Relaxed point defects in Bi2ZnO5 (Pbca)

Each is one defect in a periodic cell, named by the atoms that it adds and removes. Nearby atoms may have rearranged, and its site needn't be the most stable one. Unless it was free, the lattice is the bulk crystal's, which may come from another functional.

Bi in place of one O atom (Bi33O79Zn16, charge +4, atomic moments summing to 0.9 μB), loosely relaxed in r2SCAN:
128
Lattice="-11.0477 0 0 -5.5238 0 10.0738 0 16.0292 0" pbc="T T T"
O -6.439 2.261 0.032
O -9.112 5.725 -0.001
O -10.105 13.846 0.066
O -4.54 13.816 0.056
O -7.257 15.187 0.147
O -1.745 15.175 0.15
O -0.906 7.102 0.244
O -3.724 6.436 0.301
Bi -3.846 8.592 0.712
Bi -7.639 0.997 1.201
Bi -2.139 0.994 1.184
Bi -11.513 8.997 1.179
Bi -3.349 12.14 1.294
Bi -8.994 12.167 1.278
Bi -10.413 3.858 1.416
Bi -4.894 3.974 1.389
Bi -6.78 9.34 1.416
Zn -5.828 14.4 1.395
Zn -11.365 14.411 1.45
Zn -8.132 6.192 1.575
Zn -2.243 6.177 1.552
O -5.35 10.878 1.753
O -2.912 2.819 1.92
O -10.868 10.853 1.889
O -8.436 2.786 1.998
O -11.494 0.165 2.204
O -2.284 8.125 2.249
O -5.994 0.119 2.257
O -6.526 5.245 2.282
O -7.279 13.252 2.254
O -1.739 13.271 2.283
O -11.974 5.114 2.373
O -7.874 7.875 2.427
O -4.982 8.27 2.628
O -8.75 0.109 2.784
O -3.217 0.132 2.791
O -3.742 5.207 2.822
O -4.482 13.267 2.769
O -9.314 5.124 2.86
O -10.624 8.122 2.897
O -7.996 10.52 2.858
O -10.05 13.245 2.858
O -5.672 2.811 3.037
O -2.618 10.788 2.984
O -11.221 2.753 3.121
Zn -5.25 6.409 3.569
Bi -6.09 12.062 3.64
Zn -8.554 14.386 3.641
Zn -3.025 14.408 3.65
Bi -7.627 3.912 3.728
Bi -2.158 3.873 3.745
Zn -10.733 6.294 3.705
Bi -11.701 11.977 3.679
Bi -10.402 0.955 3.849
Bi -4.883 0.981 3.83
Bi -3.403 9.094 3.947
Bi -8.969 8.932 3.989
O -3.908 7.239 4.886
O -9.961 15.18 4.934
O -4.478 15.177 4.891
O -3.718 2.223 5.022
O -12.095 5.718 4.986
O -6.504 5.774 5.034
O -9.32 7.105 4.998
O -12.795 13.779 4.983
O -7.25 13.774 4.983
O -9.265 2.233 5.076
O -10.068 10.287 5.094
O -4.602 10.35 5.05
O -12.069 0.817 5.163
O -6.526 0.877 5.182
O -7.242 8.832 5.222
O -12.818 8.86 5.203
Bi -13.266 6.953 6.167
Bi -11.658 15.026 6.218
Bi -6.131 15.054 6.218
Bi -7.603 7.005 6.298
Zn -13.58 1.562 6.419
Zn -8.013 1.613 6.436
Bi -10.528 3.84 6.395
Bi -4.934 4.032 6.367
Zn -5.764 9.666 6.446
Bi -14.376 12.094 6.423
Bi -8.951 12.175 6.369
Zn -11.328 9.642 6.479
O -14.059 5.166 7.001
O -11.499 7.753 7.049
O -10.894 13.212 6.996
O -5.278 13.274 7.011
O -7.166 10.957 7.144
O -13.373 15.821 7.227
O -7.82 15.88 7.25
O -12.137 2.653 7.305
O -6.649 2.85 7.26
O -8.762 5.45 7.27
O -12.739 10.796 7.297
O -5.987 7.936 7.383
O -14.92 2.71 7.732
O -9.328 2.733 7.808
O -14.232 7.842 7.827
O -8.735 8.037 7.843
O -9.958 10.79 7.832
O -4.504 10.814 7.777
O -10.595 15.88 7.846
O -5.069 15.893 7.856
O -5.767 5.204 8.113
O -8.111 13.232 8.13
O -13.648 13.179 8.227
O -11.319 4.922 8.269
Zn -8.272 9.823 8.269
Bi -10.343 6.744 8.477
Zn -14.124 9.66 8.546
Zn -10.782 1.61 8.696
Zn -5.248 1.624 8.664
Bi -13.306 3.884 8.746
Bi -11.652 12.05 8.735
Bi -6.093 12.13 8.667
Bi -7.687 3.929 8.761
Bi -15.877 6.943 8.896
Bi -8.91 15.049 8.878
Bi -14.429 15.05 8.885
O -14.781 0.902 9.895
O -9.307 0.858 9.92
O -6.526 2.246 9.98
O -11.448 8.04 9.986
O -15.388 8.767 9.973
O -7.323 10.058 9.99
O -13.141 10.501 9.993

Zn in place of one Bi atom (Bi31O80Zn17, charge +1), loosely relaxed in r2SCAN:
128
Lattice="-11.0477 0 0 -5.5238 0 10.0738 0 16.0292 0" pbc="T T T"
O -1.876 10.286 -0.001
O -9.315 5.771 0.097
O -3.769 5.773 0.148
O -6.588 7.193 0.138
O -1.098 7.193 0.148
O -10.036 13.79 0.081
O -4.499 13.785 0.086
O -7.231 15.173 0.143
O -1.712 15.158 0.08
Bi -7.679 0.988 1.211
Bi -2.093 0.973 1.191
Bi -6.171 9.04 1.173
Bi -0.666 9.038 1.187
Bi -4.804 3.988 1.383
Zn -8.038 6.423 1.395
Bi -3.411 12.005 1.372
Bi -8.929 12.06 1.383
Zn -11.327 14.424 1.405
Zn -5.797 14.412 1.403
Bi -10.431 3.874 1.464
Zn -2.46 6.361 1.487
O -8.346 2.948 1.859
O -10.874 10.849 1.931
O -5.387 10.873 1.935
O -2.89 2.815 1.951
O -11.566 0.127 2.218
O -5.964 0.169 2.241
O -6.516 5.289 2.185
O -7.856 8.199 2.224
O -1.75 13.221 2.201
O -7.278 13.295 2.247
O -12.036 5.229 2.306
O -2.312 8.165 2.273
O -3.245 0.157 2.812
O -8.822 0.278 2.772
O -3.757 5.201 2.832
O -10.589 8.148 2.769
O -5.091 8.152 2.794
O -10.04 13.282 2.815
O -4.512 13.259 2.793
O -9.262 5.228 2.853
O -2.622 10.854 3.132
O -11.128 2.801 3.211
O -5.75 2.912 3.234
O -8.125 10.883 3.153
Bi -7.601 4.054 3.542
Zn -10.786 6.387 3.631
Zn -5.226 6.353 3.626
Zn -3.047 14.406 3.61
Zn -8.614 14.563 3.614
Zn -10.577 0.946 3.727
Bi -13.074 3.898 3.718
Bi -11.693 12.035 3.67
Bi -6.19 12.06 3.678
Bi -8.947 9.037 3.845
Bi -4.899 0.984 3.872
Bi -3.437 9.02 3.865
O -6.651 5.622 4.869
O -9.383 7.19 4.902
O -3.861 7.17 4.914
O -12.759 13.827 4.892
O -7.364 13.816 4.935
O -4.504 15.155 4.903
O -9.945 15.422 4.854
O -8.565 2.999 5.008
O -12.036 5.772 5.007
O -3.728 2.202 5.117
O -10.153 10.24 5.062
O -4.637 10.248 5.069
O -6.558 0.797 5.161
O -12.001 0.932 5.217
O -12.838 8.832 5.211
O -7.286 8.8 5.177
Bi -11.583 15.091 6.124
Bi -13.226 6.981 6.24
Bi -7.732 6.97 6.215
Bi -6.17 14.993 6.224
Zn -7.89 1.693 6.365
Bi -10.372 4.033 6.382
Bi -4.839 3.991 6.423
Bi -14.459 12.011 6.369
Bi -8.933 12.02 6.381
Zn -13.449 1.612 6.45
Zn -11.367 9.609 6.468
Zn -5.847 9.591 6.47
O -5.417 13.127 6.893
O -10.882 13.205 6.885
O -13.967 5.16 7.015
O -8.509 5.215 7.056
O -6.003 7.757 7.214
O -13.315 15.828 7.227
O -7.831 15.902 7.226
O -12.034 2.759 7.338
O -11.549 7.829 7.299
O -7.29 10.737 7.323
O -12.807 10.779 7.282
O -6.446 2.73 7.353
O -9.262 2.677 7.679
O -14.765 2.736 7.8
O -14.327 7.844 7.849
O -8.781 7.867 7.842
O -10.058 10.78 7.784
O -4.524 10.76 7.77
O -5.058 15.822 7.838
O -10.596 15.83 7.882
O -13.702 13.14 8.145
O -8.123 13.191 8.101
O -11.166 5.134 8.182
O -5.716 5.131 8.176
Zn -10.738 1.612 8.636
Zn -14.13 9.639 8.65
Zn -5.197 1.594 8.66
Bi -7.627 3.931 8.721
Zn -8.617 9.653 8.658
Bi -6.168 12.025 8.681
Bi -11.698 12.06 8.656
Bi -13.14 3.973 8.762
Bi -10.424 6.979 8.911
Bi -4.944 6.97 8.915
Bi -14.392 15.007 8.869
Bi -8.888 15.029 8.871
O -14.806 0.833 9.878
O -9.255 0.878 9.908
O -10.031 8.846 9.934
O -15.613 8.865 9.893
O -12.004 2.186 10.033
O -12.868 10.269 10.012
O -6.426 2.256 10.058

Zn in place of one Bi atom (Bi31O80Zn17, charge -1), loosely relaxed in r2SCAN:
128
Lattice="-11.0477 0 0 -5.5238 0 10.0738 0 16.0292 0" pbc="T T T"
O -10.076 13.789 0.045
O -9.359 5.625 0.104
O -3.731 5.799 0.058
O -6.59 7.163 0.149
O -1.073 7.191 0.126
O -4.543 13.826 0.064
O -1.692 15.219 0.124
O -7.271 15.216 0.164
Bi -2.068 1.049 1.18
Bi -7.695 1.064 1.185
Bi -11.68 9.017 1.177
Bi -6.18 9.009 1.188
Bi -4.882 4.004 1.345
Zn -8.051 6.331 1.417
Zn -2.418 6.341 1.421
Bi -8.912 12.003 1.365
Bi -3.41 12 1.352
Zn -11.345 14.385 1.402
Zn -5.83 14.421 1.411
Zn -10.319 4.088 1.735
O -8.541 2.908 1.846
O -2.936 2.821 1.919
O -5.383 10.84 1.923
O -10.891 10.852 1.904
O -6.017 0.162 2.238
O -11.999 5.198 2.209
O -6.525 5.235 2.241
O -7.839 8.142 2.243
O -2.29 8.148 2.25
O -1.747 13.235 2.233
O -11.53 0.097 2.269
O -7.267 13.254 2.259
O -3.228 0.146 2.744
O -8.752 0.177 2.805
O -3.76 5.23 2.762
O -10.589 8.186 2.81
O -5.064 8.161 2.79
O -10.029 13.249 2.775
O -4.505 13.248 2.767
O -9.225 5.319 2.855
O -11.227 2.777 2.997
O -5.679 2.82 3.075
O -8.125 10.838 3.116
O -2.611 10.836 3.097
Bi -7.689 4.005 3.643
Bi -2.042 3.982 3.607
Zn -10.743 6.38 3.588
Zn -5.222 6.364 3.594
Zn -8.583 14.411 3.61
Zn -3.042 14.405 3.585
Bi -11.684 12.003 3.661
Bi -6.153 12.011 3.671
Bi -10.431 1.041 3.836
Bi -4.877 1.015 3.82
Bi -8.905 9.014 3.877
Bi -3.397 9.015 3.855
O -9.336 7.213 4.944
O -3.804 7.173 4.89
O -10.008 15.21 4.881
O -4.478 15.188 4.859
O -12.01 5.811 4.969
O -6.495 5.784 4.967
O -12.826 13.805 4.955
O -7.308 13.814 4.97
O -9.263 2.246 5.088
O -3.72 2.214 5.081
O -4.559 10.239 5.099
O -10.082 10.255 5.095
O -12.078 0.842 5.187
O -6.533 0.851 5.172
O -7.237 8.848 5.198
O -12.804 8.861 5.207
Bi -13.194 6.99 6.225
Bi -7.645 6.992 6.238
Bi -11.664 15.025 6.205
Bi -6.129 15.035 6.198
Zn -7.989 1.64 6.443
Bi -10.422 4.031 6.427
Bi -4.898 3.994 6.353
Bi -14.437 12.021 6.405
Bi -8.916 12.043 6.402
Zn -13.502 1.635 6.455
Zn -11.338 9.636 6.457
Zn -5.813 9.633 6.477
O -13.991 5.169 6.962
O -8.457 5.189 6.984
O -10.898 13.191 6.958
O -5.357 13.198 6.955
O -12.068 2.773 7.317
O -6.542 2.764 7.293
O -11.541 7.872 7.299
O -5.999 7.867 7.325
O -12.786 10.783 7.307
O -7.266 10.8 7.296
O -13.334 15.865 7.272
O -7.813 15.875 7.256
O -14.828 2.77 7.79
O -9.297 2.787 7.821
O -8.773 7.871 7.832
O -10.022 10.795 7.816
O -4.5 10.782 7.823
O -10.572 15.878 7.832
O -5.041 15.884 7.817
O -14.286 7.817 7.866
O -5.731 5.194 8.06
O -11.236 5.191 8.162
O -13.645 13.189 8.154
O -8.128 13.203 8.158
Zn -10.745 1.638 8.651
Zn -5.209 1.645 8.666
Bi -13.223 4.006 8.74
Bi -7.608 4.012 8.738
Zn -14.12 9.611 8.665
Zn -8.584 9.639 8.659
Bi -11.679 12.026 8.713
Bi -6.155 12.043 8.706
Bi -4.906 6.931 8.931
Bi -10.431 7.003 8.9
Bi -14.427 15.023 8.895
Bi -8.893 15.045 8.899
O -14.854 0.831 9.913
O -9.258 0.877 9.904
O -10.047 8.86 9.929
O -12.019 2.236 10.009
O -6.433 2.293 10.027
O -15.528 8.801 9.952
O -12.86 10.236 10.021
O -7.319 10.242 10.016

Zn in place of one Bi atom (Bi31O80Zn17, charge -3), loosely relaxed in r2SCAN:
128
Lattice="-11.0477 0 0 -5.5238 0 10.0738 0 16.0292 0" pbc="T T T"
O -9.243 5.81 0.01
O -3.729 5.781 0.032
O -10.074 13.855 0.038
O -1.05 7.196 0.123
O -4.49 13.826 0.094
O -1.67 15.224 0.108
O -6.566 7.165 0.16
O -7.261 15.187 0.175
Bi -0.639 9.053 1.146
Bi -2.054 1.039 1.229
Bi -6.151 9.009 1.18
Bi -7.729 0.974 1.28
Bi -8.928 12.07 1.288
Bi -10.473 3.973 1.401
Bi -4.91 3.994 1.378
Zn -8.01 6.369 1.431
Zn -2.499 6.411 1.409
Bi -3.375 12.038 1.372
Zn -5.798 14.416 1.413
Zn -11.28 14.53 1.44
O -10.904 10.894 1.839
O -2.921 2.846 1.949
O -8.446 2.885 1.902
O -5.36 10.843 1.888
O -11.467 0.267 2.236
O -12.091 5.328 2.249
O -2.309 8.207 2.218
O -7.251 13.249 2.22
O -1.735 13.303 2.236
O -5.985 0.143 2.275
O -6.547 5.241 2.257
O -7.813 8.162 2.267
O -3.802 5.276 2.729
O -10.025 13.318 2.681
O -3.218 0.134 2.789
O -9.312 5.264 2.773
O -10.587 8.211 2.764
O -5.052 8.187 2.804
O -4.497 13.245 2.8
O -8.814 0.226 2.905
O -11.259 2.959 3.129
O -8.173 10.882 3.075
O -2.579 10.875 3.128
O -5.647 2.848 3.161
Zn -10.755 6.423 3.578
Zn -5.238 6.387 3.588
Bi -11.635 12.089 3.644
Zn -3.032 14.397 3.637
Zn -8.603 14.488 3.643
Zn -10.393 1.25 3.748
Bi -7.708 3.96 3.689
Bi -2.088 4.022 3.672
Bi -6.181 12.02 3.659
Bi -4.843 1.012 3.845
Bi -8.927 9.069 3.851
Bi -3.376 9.05 3.863
O -9.327 7.212 4.866
O -3.767 7.177 4.863
O -7.177 13.819 4.886
O -4.438 15.203 4.911
O -11.984 5.827 4.966
O -6.475 5.811 4.979
O -12.811 13.758 4.973
O -3.633 2.171 5.117
O -9.212 2.364 5.067
O -4.551 10.249 5.102
O -10.13 10.272 5.063
O -11.765 0.747 5.177
O -6.495 0.857 5.173
O -12.781 8.874 5.201
O -7.271 8.873 5.179
O -9.788 14.371 5.228
Bi -13.169 6.994 6.212
Bi -7.667 6.998 6.2
Bi -11.521 14.971 6.153
Bi -6.115 15.037 6.211
Zn -13.307 1.495 6.301
Bi -10.398 3.873 6.31
Zn -7.993 1.637 6.358
Bi -4.87 3.988 6.387
Zn -5.858 9.689 6.447
Bi -14.409 12.052 6.44
Bi -9.053 12.239 6.363
Zn -11.336 9.675 6.48
O -8.482 5.16 6.893
O -13.964 5.172 6.953
O -5.336 13.223 6.978
O -11.01 13.124 7.119
O -13.268 15.777 7.224
O -12.081 2.697 7.312
O -6.563 2.779 7.261
O -11.54 7.889 7.293
O -6.02 7.9 7.278
O -7.279 10.84 7.267
O -7.78 15.915 7.255
O -12.808 10.763 7.361
O -8.773 7.846 7.808
O -14.3 7.863 7.793
O -10.059 10.795 7.816
O -4.525 10.801 7.816
O -5.004 15.911 7.796
O -14.885 2.828 7.876
O -9.344 2.765 7.851
O -10.54 15.859 7.876
O -11.241 5.186 8.13
O -5.721 5.22 8.067
O -8.142 13.262 8.099
O -13.677 13.121 8.247
Zn -14.127 9.636 8.632
Zn -8.593 9.665 8.563
Zn -10.771 1.602 8.717
Zn -5.23 1.63 8.668
Bi -13.178 3.981 8.713
Bi -7.681 4.012 8.672
Bi -6.195 12.045 8.68
Bi -11.682 11.97 8.82
Bi -10.446 6.97 8.873
Bi -4.912 7 8.867
Bi -14.393 15.028 8.864
Bi -8.867 15.08 8.919
O -14.837 0.828 9.921
O -15.55 8.85 9.9
O -10.033 8.829 9.898
O -9.263 0.885 9.977
O -6.5 2.286 9.987
O -12.898 10.188 10.049
O -7.348 10.231 9.968
O -12.067 2.165 10.065

Zn in place of one Bi atom (Bi31O80Zn17, charge -2, atomic moments summing to 0.9 μB), loosely relaxed in r2SCAN:
128
Lattice="-11.0477 0 0 -5.5238 0 10.0738 0 16.0292 0" pbc="T T T"
O -10.061 13.862 0.026
O -9.301 5.798 0.052
O -3.76 5.764 0.062
O -1.09 7.202 0.122
O -4.474 13.84 0.098
O -1.659 15.241 0.1
O -6.571 7.146 0.158
O -7.244 15.19 0.168
Bi -2.045 1.043 1.232
Bi -6.161 9 1.186
Bi -0.658 9.056 1.156
Bi -7.72 0.97 1.26
Bi -8.931 12.075 1.287
Bi -10.493 3.963 1.409
Bi -4.888 3.979 1.381
Zn -8.031 6.379 1.42
Zn -2.509 6.408 1.42
Bi -3.377 12.034 1.371
Zn -5.793 14.414 1.419
Zn -11.283 14.519 1.418
O -10.906 10.89 1.849
O -8.439 2.897 1.874
O -5.362 10.828 1.901
O -2.928 2.845 1.961
O -11.473 0.248 2.241
O -6.572 5.218 2.231
O -2.316 8.194 2.237
O -7.256 13.255 2.221
O -1.741 13.301 2.226
O -5.97 0.163 2.262
O -12.094 5.321 2.262
O -7.819 8.148 2.273
O -10.029 13.322 2.671
O -3.21 0.148 2.799
O -9.316 5.247 2.812
O -3.812 5.258 2.757
O -10.593 8.198 2.759
O -5.063 8.162 2.804
O -4.503 13.244 2.798
O -8.812 0.236 2.899
O -11.248 2.943 3.147
O -8.177 10.878 3.075
O -2.58 10.865 3.13
O -5.682 2.869 3.199
Bi -7.715 3.95 3.647
Zn -10.777 6.43 3.601
Zn -5.255 6.374 3.605
Bi -11.636 12.104 3.643
Zn -3.038 14.394 3.628
Zn -8.601 14.484 3.626
Zn -10.38 1.243 3.681
Bi -2.088 4.009 3.682
Bi -6.183 12.023 3.663
Bi -8.942 9.069 3.845
Bi -4.843 1.007 3.862
Bi -3.395 9.045 3.864
O -9.022 2.487 4.922
O -6.562 5.742 4.927
O -9.36 7.219 4.882
O -3.803 7.169 4.878
O -7.176 13.825 4.883
O -4.441 15.2 4.908
O -12 5.819 4.992
O -12.798 13.795 4.961
O -3.615 2.176 5.117
O -10.143 10.264 5.067
O -4.565 10.252 5.099
O -11.62 0.803 5.213
O -6.49 0.865 5.176
O -12.804 8.859 5.212
O -7.275 8.854 5.167
O -9.772 14.358 5.221
Bi -11.494 14.972 6.149
Bi -13.202 6.998 6.225
Bi -7.694 7 6.19
Bi -6.118 15.036 6.21
Zn -13.258 1.504 6.267
Zn -7.962 1.673 6.353
Bi -10.435 3.972 6.353
Bi -4.848 3.981 6.409
Zn -5.863 9.678 6.446
Bi -14.401 12.043 6.443
Bi -9.055 12.234 6.369
Zn -11.345 9.657 6.484
O -8.498 5.171 6.915
O -13.961 5.17 6.979
O -5.326 13.222 6.975
O -11.005 13.127 7.116
O -6.02 7.867 7.244
O -13.24 15.795 7.202
O -7.783 15.938 7.243
O -12.087 2.73 7.314
O -6.537 2.775 7.283
O -11.553 7.869 7.305
O -7.279 10.833 7.268
O -12.81 10.751 7.366
O -9.328 2.736 7.76
O -14.318 7.848 7.823
O -8.774 7.845 7.817
O -10.059 10.788 7.816
O -4.523 10.794 7.811
O -4.994 15.915 7.786
O -14.88 2.832 7.9
O -10.535 15.858 7.881
O -11.208 5.163 8.128
O -5.746 5.21 8.08
O -8.121 13.28 8.086
O -13.671 13.125 8.241
Zn -14.139 9.628 8.649
Zn -8.596 9.667 8.572
Zn -10.764 1.612 8.685
Zn -5.228 1.624 8.677
Bi -13.187 3.964 8.742
Bi -7.676 3.991 8.672
Bi -6.19 12.044 8.673
Bi -11.678 11.968 8.8
Bi -14.378 15.033 8.849
Bi -10.442 6.978 8.887
Bi -4.945 6.998 8.882
Bi -8.859 15.09 8.914
O -14.823 0.831 9.91
O -15.577 8.846 9.903
O -10.036 8.829 9.908
O -9.235 0.923 9.952
O -6.465 2.307 10.023
O -7.361 10.238 9.98
O -12.046 2.174 10.056
O -12.904 10.181 10.057

Zn in place of one O atom (Bi32O79Zn17, charge +2), loosely relaxed in r2SCAN:
128
Lattice="-11.0477 0 0 -5.5238 0 10.0738 0 16.0292 0" pbc="T T T"
O -6.482 7.135 0.113
O -1.018 7.201 0.086
O -10.259 13.753 0.082
O -7.488 15.003 0.215
O -1.68 15.285 0.194
Bi -11.653 9.042 1.134
Bi -6.127 9.009 1.144
Bi -7.828 0.936 1.209
Bi -2.074 1.12 1.195
Bi -4.877 4.024 1.307
Zn -8.007 6.406 1.342
Zn -2.486 6.443 1.341
Bi -8.897 12.045 1.327
Bi -3.378 12.019 1.332
Bi -10.495 4.056 1.382
Zn -5.816 14.403 1.574
Zn -11.312 14.497 1.555
O -10.882 10.879 1.85
O -8.469 2.83 1.853
O -2.948 2.911 1.918
O -5.341 10.851 1.865
O -6.013 0.236 2.171
O -6.577 5.24 2.197
O -7.8 8.167 2.192
O -2.28 8.201 2.183
O -11.519 0.267 2.33
O -12.098 5.399 2.276
O -7.255 13.234 2.322
O -1.746 13.28 2.251
O -3.829 5.313 2.631
O -3.28 0.195 2.693
O -9.289 5.301 2.739
O -4.511 13.261 2.732
O -8.81 16.012 2.725
O -10.571 8.228 2.774
O -5.045 8.19 2.787
O -10.026 13.225 2.764
O -8.095 10.847 3.047
O -2.604 10.851 3.012
O -5.653 2.94 3.118
O -11.327 3.017 3.124
Zn -3.057 14.441 3.536
Bi -7.64 4.081 3.615
Bi -2.139 4.094 3.644
Zn -5.216 6.405 3.57
Zn -10.746 6.452 3.573
Bi -11.683 11.988 3.63
Bi -6.127 11.933 3.653
Zn -8.569 14.325 3.656
Bi -4.914 1.079 3.791
Bi -3.352 9.015 3.818
Bi -8.885 9.055 3.815
Bi -10.354 1.097 3.93
O -3.683 7.104 4.809
O -9.284 7.213 4.849
O -4.523 15.241 4.782
O -6.494 5.771 4.889
O -10.028 15.076 4.862
O -12.956 13.738 4.96
O -7.259 13.72 5.026
O -6.67 0.84 5.067
O -11.88 5.804 5.06
O -7.203 8.893 5.127
O -4.488 10.219 5.074
O -10.022 10.288 5.077
O -12.162 0.745 5.222
O -3.771 2.174 5.16
O -12.736 8.879 5.151
Bi -7.611 7.051 6.149
Bi -11.682 14.926 6.082
Bi -10.419 4.25 6.245
Bi -13.14 7.047 6.218
Bi -6.118 15.032 6.151
Bi -4.743 4.038 6.343
Zn -11.307 9.689 6.43
Zn -5.789 9.675 6.437
Bi -14.411 12.033 6.413
Bi -8.928 12.08 6.399
Zn -13.477 1.554 6.5
Zn -7.731 1.638 6.509
O -8.42 5.242 6.867
O -13.863 5.208 7.024
O -10.958 13.182 6.979
O -11.919 2.838 7.232
O -5.935 7.86 7.202
O -7.252 10.845 7.233
O -5.188 13.451 7.207
O -9.099 2.759 7.34
O -6.348 2.811 7.286
O -11.484 7.908 7.273
O -12.775 10.804 7.285
O -7.744 15.863 7.254
O -13.205 15.787 7.483
O -4.963 0.065 7.607
O -10.473 15.907 7.725
O -14.682 2.804 7.804
O -14.271 7.896 7.782
O -8.7 7.896 7.782
O -10.025 10.802 7.802
O -4.526 10.781 7.789
O -11.08 5.196 8.033
O -5.682 5.199 8.094
O -13.69 13.113 8.232
O -8.143 13.199 8.225
Zn -10.475 1.854 8.405
Bi -7.585 4.083 8.586
Zn -14.096 9.659 8.624
Zn -8.57 9.675 8.606
Zn -5.136 1.717 8.675
Bi -13.077 4.007 8.702
Bi -11.674 12.013 8.75
Bi -6.169 12.002 8.748
Bi -10.35 7.039 8.847
Bi -14.719 14.878 8.794
Bi -4.871 7.017 8.852
Bi -8.795 15.077 8.91
Zn -11.849 15.828 9.037
O -9.154 1.038 9.748
O -12.114 1.727 9.722
O -14.979 0.701 9.914
O -15.511 8.859 9.897
O -9.965 8.859 9.914
O -6.412 2.344 10.041
O -14.726 5.772 10.022
O -9.196 5.758 10.025
O -12.81 10.223 9.975
O -7.318 10.264 9.98
O -10.277 14.108 10.007

Zn in place of one O atom (Bi32O79Zn17, charge +4), loosely relaxed in r2SCAN:
128
Lattice="-11.0477 0 0 -5.5238 0 10.0738 0 16.0292 0" pbc="T T T"
O -10.086 13.807 0.044
O -4.532 13.799 0.046
O -6.309 7.687 0.073
O -7.241 15.189 0.138
O -1.713 15.181 0.135
O -2.488 9.647 0.229
O -3.793 6.439 0.272
O -0.928 7.035 0.294
Zn -3.654 8.286 0.993
Bi -7.622 1.008 1.189
Bi -2.1 1 1.183
Bi -11.681 8.96 1.219
Bi -8.984 12.102 1.259
Bi -3.354 12.084 1.307
Bi -10.355 3.913 1.383
Bi -4.839 3.94 1.362
Zn -7.93 6.281 1.397
Zn -11.353 14.403 1.43
Zn -5.817 14.403 1.388
Bi -6.612 9.302 1.452
Zn -2.271 6.139 1.551
O -11.076 10.888 1.737
O -5.37 10.945 1.763
O -8.407 2.813 1.963
O -2.877 2.81 1.957
O -11.483 0.147 2.226
O -5.977 0.13 2.247
O -6.458 5.245 2.223
O -7.307 13.245 2.218
O -1.756 13.298 2.29
O -11.944 5.119 2.373
O -7.769 7.894 2.438
O -2.239 8.042 2.413
O -4.943 8.32 2.53
O -8.729 0.133 2.782
O -3.2 0.139 2.791
O -9.244 5.203 2.777
O -3.697 5.216 2.779
O -10.557 8.147 2.817
O -7.983 10.51 2.808
O -10.032 13.205 2.8
O -4.502 13.269 2.756
O -5.637 2.825 3.033
O -11.169 2.778 3.096
O -2.651 10.859 3.089
Zn -5.217 6.425 3.508
Zn -10.714 6.319 3.638
Bi -6.118 12.091 3.638
Zn -8.56 14.388 3.6
Zn -3.028 14.408 3.637
Bi -2.094 3.883 3.75
Bi -7.605 3.997 3.684
Bi -11.712 12.004 3.664
Bi -10.378 0.98 3.848
Bi -4.861 0.995 3.829
Bi -8.95 8.946 3.947
Bi -3.412 9.115 3.941
O -3.917 7.258 4.858
O -9.966 15.168 4.894
O -4.478 15.171 4.887
O -12.063 5.794 4.97
O -6.478 5.827 4.95
O -9.348 7.125 4.966
O -12.789 13.771 4.98
O -7.256 13.796 4.953
O -3.706 2.232 5.05
O -9.256 2.258 5.094
O -10.078 10.291 5.051
O -4.659 10.313 5.068
O -12.045 0.831 5.165
O -6.517 0.889 5.171
O -7.279 8.846 5.247
O -12.829 8.886 5.233
Bi -13.267 6.98 6.161
Bi -11.64 15.028 6.207
Bi -6.141 15.067 6.203
Bi -7.643 6.969 6.251
Zn -13.512 1.606 6.429
Zn -7.987 1.631 6.439
Bi -10.419 3.928 6.388
Bi -4.9 4.017 6.369
Zn -11.356 9.682 6.441
Bi -14.405 12.086 6.393
Bi -8.933 12.105 6.412
Zn -5.803 9.646 6.496
O -14.003 5.169 6.957
O -10.863 13.197 6.974
O -5.349 13.243 7
O -8.531 5.26 7.081
O -11.583 7.849 7.196
O -13.339 15.851 7.232
O -7.819 15.88 7.246
O -12.065 2.734 7.299
O -6.57 2.802 7.301
O -12.781 10.826 7.284
O -7.233 10.825 7.329
O -6.104 7.912 7.412
O -14.853 2.739 7.759
O -9.288 2.753 7.807
O -14.337 7.875 7.773
O -8.858 7.928 7.84
O -10.032 10.759 7.824
O -4.505 10.838 7.778
O -10.576 15.878 7.842
O -5.054 15.887 7.838
O -5.701 5.186 8.132
O -8.101 13.221 8.139
O -13.659 13.197 8.177
O -11.198 5.06 8.285
Zn -8.43 9.718 8.406
Zn -14.14 9.657 8.559
Zn -10.747 1.626 8.675
Zn -5.231 1.63 8.653
Bi -13.24 3.936 8.719
Bi -7.641 3.973 8.734
Bi -10.494 6.921 8.692
Bi -11.674 12.066 8.719
Bi -6.094 12.152 8.674
Bi -4.88 6.971 8.903
Bi -8.898 15.047 8.888
Bi -14.414 15.058 8.875
O -14.789 0.882 9.903
O -9.285 0.863 9.926
O -15.637 8.887 9.868
O -6.484 2.255 10.008
O -14.614 5.798 10.031
O -13.008 10.349 9.981
O -11.96 2.263 10.069
